Relaxed surfaces of HfCoGa5 (P4/mmm)

Miller indices refer to the conventional cell with roughly a = 4.1 Å, c = 6.5 Å. A slab's termination, or an adsorbate's site, needn't be the most stable one. Unless it was free, the lattice is the bulk crystal's, which may come from another functional.

A (112) slab (5 Co, 25 Ga and 5 Hf atoms), relaxed in r2SCAN:
35
Lattice="5.7939 0 0 0 8.7296 0 0 0 24.1316" pbc="T T F"
Ga 1.442 2.363 7.329
Ga 4.352 2.363 7.329
Ga 2.897 4.858 7.52
Ga 1.447 7.336 7.679
Ga 4.347 7.336 7.679
Co 2.897 0.561 7.821
Hf 0 4.841 7.886
Ga 1.42 0.442 9.589
Ga 4.374 0.442 9.589
Ga 0 2.895 9.861
Co 0 7.272 9.936
Hf 2.897 2.906 10.019
Ga 1.513 5.413 10.083
Ga 4.28 5.413 10.083
Ga 1.432 7.3 11.822
Ga 4.362 7.3 11.822
Hf 0 1.039 12.066
Ga 2.897 1.039 12.066
Co 2.897 5.403 12.066
Ga 1.432 3.507 12.309
Ga 4.362 3.507 12.309
Ga 1.513 5.394 14.049
Ga 4.28 5.394 14.049
Hf 2.897 7.901 14.113
Co 0 3.535 14.196
Ga 0 7.912 14.271
Ga 1.42 1.635 14.542
Ga 4.374 1.635 14.542
Hf 0 5.966 16.246
Co 2.897 1.516 16.31
Ga 1.447 3.471 16.453
Ga 4.347 3.471 16.453
Ga 2.897 5.949 16.611
Ga 1.442 8.444 16.803
Ga 4.352 8.444 16.803

A (100) slab (4 Co, 20 Ga and 4 Hf atoms), relaxed in r2SCAN with the first 14 atoms held:
28
Lattice="4.0969 0 0 0 6.5297 0 0 0 29.3392" pbc="T T F"
Hf 0 0 11.597
Ga 2.048 1.982 11.597
Co 0 3.265 11.597
Ga 2.048 4.548 11.597
Ga 2.048 0 13.645
Ga 0 1.982 13.645
Ga 0 4.548 13.645
Hf 0 0 15.694
Ga 2.048 1.982 15.694
Co 0 3.265 15.694
Ga 2.048 4.548 15.694
Ga 2.048 0 17.742
Ga 0 1.982 17.742
Ga 0 4.548 17.742
Ga 2.048 1.969 7.267
Ga 2.048 4.561 7.267
Co 0 3.265 7.542
Hf 0 0 7.682
Ga 2.048 0 9.547
Ga 0 2.004 9.535
Ga 0 4.525 9.535
Hf 0 0 19.648
Co 0 3.265 19.812
Ga 2.048 1.968 19.922
Ga 2.048 4.561 19.922
Ga 2.048 0 22.021
Ga 0 1.916 21.965
Ga 0 4.614 21.965

A (113) slab (12 Co, 60 Ga and 12 Hf atoms), relaxed in r2SCAN:
84
Lattice="5.7939 0 0 0 21.741 0 0 0 25.4408" pbc="T T F"
Ga 0 19.6 7.514
Hf 2.897 19.674 7.861
Ga 1.421 0.27 7.971
Ga 4.373 0.27 7.971
Ga 1.529 11.108 8.179
Ga 4.264 11.108 8.179
Ga 1.389 14.793 8.238
Ga 4.405 14.793 8.238
Ga 1.457 3.878 8.398
Ga 4.337 3.878 8.398
Co 2.897 13.009 8.512
Co 0 2.083 8.608
Ga 2.897 17.062 8.983
Ga 0 6.226 9.058
Hf 0 17.136 9.227
Hf 2.897 6.113 9.412
Ga 1.49 8.526 9.595
Ga 4.304 8.526 9.595
Co 0 10.468 9.881
Ga 1.359 19.483 10.02
Ga 4.435 19.483 10.02
Co 2.897 21.308 10.139
Ga 1.483 1.53 10.27
Ga 4.311 1.53 10.27
Ga 1.398 12.499 10.253
Ga 4.396 12.499 10.253
Ga 0 14.843 10.901
Hf 2.897 14.802 10.948
Ga 2.897 3.887 11.054
Hf 0 3.867 11.229
Ga 1.466 17.185 11.636
Ga 4.328 17.185 11.636
Ga 1.392 6.294 11.695
Ga 4.401 6.294 11.695
Co 2.897 8.166 11.822
Ga 1.417 10.03 11.784
Ga 4.377 10.03 11.784
Co 0 19.085 11.956
Ga 1.468 20.997 12.06
Ga 4.326 20.997 12.06
Ga 2.897 12.489 12.632
Hf 0 12.455 12.672
Ga 0 1.594 12.809
Hf 2.897 1.628 12.768
Ga 1.429 14.827 13.381
Ga 4.365 14.827 13.381
Co 2.897 16.739 13.485
Co 0 5.917 13.619
Ga 1.48 4.053 13.657
Ga 4.313 4.053 13.657
Ga 1.505 7.789 13.746
Ga 4.289 7.789 13.746
Ga 1.431 18.639 13.805
Ga 4.363 18.639 13.805
Hf 2.897 10.216 14.212
Ga 0 10.196 14.387
Hf 0 21.022 14.493
Ga 2.897 20.981 14.54
Ga 1.499 1.583 15.188
Ga 4.295 1.583 15.188
Ga 1.414 12.552 15.17
Ga 4.38 12.552 15.17
Co 0 14.516 15.302
Ga 1.538 16.34 15.421
Ga 4.256 16.34 15.421
Co 2.897 3.615 15.56
Ga 1.407 5.557 15.846
Ga 4.386 5.557 15.846
Hf 0 7.97 16.029
Hf 2.897 18.687 16.214
Ga 2.897 7.857 16.383
Ga 0 18.762 16.458
Co 2.897 12 16.833
Co 0 1.073 16.928
Ga 1.44 10.205 17.043
Ga 4.354 10.205 17.043
Ga 1.508 21.031 17.203
Ga 4.286 21.031 17.203
Ga 1.368 2.975 17.261
Ga 4.426 2.975 17.261
Ga 1.476 13.813 17.47
Ga 4.318 13.813 17.47
Hf 0 16.149 17.58
Ga 2.897 16.224 17.927

A (102) slab (8 Co, 40 Ga and 8 Hf atoms), relaxed in r2SCAN:
56
Lattice="8.1938 0 0 0 10.4774 0 0 0 25.2131" pbc="T T F"
Ga 2.048 8.82 7.614
Ga 2.048 1.147 7.986
Ga 6.145 1.286 7.974
Ga 4.1 4.454 8.314
Ga 8.191 4.454 8.314
Ga 4.143 10.102 8.696
Ga 8.148 10.102 8.696
Co 4.102 2.117 8.847
Co 8.188 2.117 8.847
Hf 0.143 7.25 8.936
Hf 3.954 7.25 8.936
Ga 2.048 2.967 9.735
Ga 6.145 3.028 9.788
Ga 6.145 5.698 9.877
Ga 2.048 5.61 10.048
Ga 6.145 8.567 10.057
Ga 2.048 8.599 10.321
Ga 0.009 1.167 10.952
Ga 4.088 1.167 10.952
Co 4.117 9.26 11.283
Co 8.174 9.26 11.283
Hf 0.02 4.045 11.454
Hf 4.077 4.045 11.454
Ga 4.123 6.88 11.632
Ga 8.168 6.88 11.632
Ga 6.145 10.02 12.246
Ga 2.048 10.083 12.315
Ga 2.048 2.458 12.63
Ga 6.145 2.477 12.583
Ga 6.145 5.329 12.898
Ga 2.048 5.392 12.967
Ga 0.026 8.532 13.581
Ga 4.071 8.532 13.581
Hf 4.117 0.89 13.759
Hf 8.174 0.89 13.759
Co 0.02 6.152 13.93
Co 4.077 6.152 13.93
Ga 4.106 3.768 14.261
Ga 8.185 3.768 14.261
Ga 6.145 6.814 14.892
Ga 2.048 6.845 15.156
Ga 6.145 9.802 15.165
Ga 2.048 9.714 15.336
Ga 2.048 1.907 15.425
Ga 6.145 1.968 15.478
Hf 4.24 8.162 16.277
Hf 8.051 8.162 16.277
Co 0.006 2.818 16.366
Co 4.091 2.818 16.366
Ga 0.046 5.31 16.517
Ga 4.051 5.31 16.517
Ga 0.003 0.481 16.899
Ga 4.094 0.481 16.899
Ga 2.048 3.649 17.239
Ga 6.145 3.787 17.227
Ga 6.145 6.593 17.599
